Relaxed structures: P63/mmc Zr(10-11) on P42/nmc Nb4O5(201)

4 cells of Zr(10-11) on 1 of Nb4O5(201), with [1-210] along [010]; the film is strained by +2.7% and −0.3% in the plane and −1.1% along its normal. The learned potential PET-MAD placed the film on the substrate, for up to three pairs of terminations. DFT then relaxed up to 6 Å on each side of the interface, with the rest of the substrate held and the rest of the film rigid, and the same atoms of each slab alone.

The slab of P42/nmc Nb4O5(201) alone (40 Nb and 50 O atoms), relaxed in r2SCAN+rVV10:
90
Lattice="6.6448 0 0 0 11.6755 0 0 0 26.88" pbc="T T F"
O 1.606 9.018 6.924
O 5.045 9.019 6.919
O 1.429 3.357 7.228
O 5.224 3.361 7.22
O 0.006 5.986 7.219
Nb 3.33 8.091 7.444
Nb 1.879 5.275 7.731
Nb 4.776 5.273 7.727
Nb 0.006 1.928 7.833
Nb 3.329 2.694 7.928
Nb 1.324 10.725 8.046
Nb 0.003 8.097 8.104
Nb 5.332 10.726 8.05
O 1.911 1.095 8.221
O 4.744 1.099 8.22
O 3.326 9.9 8.563
O 1.922 7.257 8.695
O 4.728 7.253 8.696
O 1.437 4.956 9.648
O 0.005 2.191 9.72
O 5.213 4.957 9.652
O 1.44 11.069 10.099
O 5.212 11.07 10.102
Nb 3.326 4.082 10.15
Nb 2.015 1.336 10.428
Nb 4.637 1.334 10.429
Nb 0.002 9.582 10.391
Nb 1.361 6.843 10.655
Nb 5.29 6.841 10.657
Nb 3.325 10.254 10.713
Nb 0.003 4.108 10.95
O 1.889 8.799 11.023
O 4.755 8.797 11.024
O 3.323 6.018 11.226
O 1.887 3.228 11.401
O 4.765 3.227 11.399
O 1.418 0.972 12.386
O 5.227 0.972 12.386
O 0 9.867 12.586
O 1.418 7.087 12.786
O 5.227 7.087 12.786
Nb 3.322 0.129 12.897
Nb 0 5.612 13.142
Nb 1.964 9.058 13.146
Nb 4.681 9.058 13.146
Nb 1.358 2.866 13.391
Nb 5.287 2.866 13.391
Nb 3.322 6.311 13.396
Nb 0 0.119 13.641
O 1.905 4.836 13.752
O 4.74 4.836 13.752
O 3.322 2.056 13.952
O 1.905 10.951 14.152
O 4.74 10.951 14.152
O 1.439 8.702 15.141
O 5.206 8.702 15.142
O 0 5.902 15.349
O 1.431 3.139 15.523
O 5.213 3.139 15.523
Nb 3.322 7.807 15.589
Nb 0 1.668 15.806
Nb 1.962 5.099 15.885
Nb 4.683 5.099 15.885
Nb 1.302 10.605 16.109
Nb 5.342 10.605 16.109
Nb 3.322 2.381 16.162
Nb 0 7.87 16.406
O 1.888 0.864 16.458
O 4.756 0.864 16.457
O 3.322 9.729 16.839
O 1.902 6.977 16.894
O 4.742 6.977 16.895
O 6.644 2.097 17.922
O 1.401 4.716 17.88
O 5.243 4.717 17.88
O 1.444 10.832 18.345
O 5.2 10.832 18.345
Nb 3.322 3.871 18.36
Nb 2.058 1.147 18.53
Nb 4.587 1.147 18.53
Nb 0 9.312 18.61
Nb 3.322 9.94 18.697
Nb 1.266 6.702 18.796
Nb 5.379 6.703 18.796
Nb 0 3.663 19.061
O 1.859 8.562 19.344
O 4.785 8.562 19.344
O 1.743 2.892 19.63
O 4.901 2.893 19.63
O 0 5.487 19.976

The strained slab of P63/mmc Zr(10-11) alone (40 Zr atoms), relaxed in r2SCAN+rVV10:
40
Lattice="6.6448 0 0 0 11.6755 0 0 0 23.04" pbc="T T F"
Zr 2.591 2.916 6.547
Zr 5.914 2.916 6.547
Zr 0.93 8.753 6.547
Zr 4.253 8.753 6.547
Zr 0.929 0.312 6.988
Zr 4.251 0.312 6.988
Zr 2.59 6.15 6.988
Zr 5.912 6.15 6.988
Zr 0.931 4.164 8.829
Zr 4.253 4.164 8.829
Zr 2.592 10.001 8.829
Zr 5.914 10.001 8.829
Zr 2.591 1.513 9.345
Zr 5.913 1.513 9.345
Zr 0.93 7.351 9.345
Zr 4.252 7.351 9.345
Zr 2.593 5.507 11.294
Zr 5.916 5.507 11.294
Zr 0.932 11.345 11.294
Zr 4.255 11.345 11.294
Zr 0.931 2.838 11.75
Zr 4.253 2.838 11.75
Zr 2.592 8.676 11.75
Zr 5.915 8.676 11.75
Zr 2.591 0.965 13.699
Zr 5.913 0.965 13.699
Zr 0.93 6.803 13.699
Zr 4.252 6.803 13.699
Zr 2.599 4.168 14.235
Zr 5.921 4.168 14.235
Zr 0.937 10.006 14.235
Zr 4.26 10.006 14.235
Zr 0.922 2.108 16.023
Zr 4.244 2.108 16.023
Zr 2.583 7.946 16.023
Zr 5.905 7.946 16.023
Zr 0.929 5.367 16.481
Zr 4.252 5.367 16.481
Zr 2.591 11.204 16.481
Zr 5.913 11.204 16.481
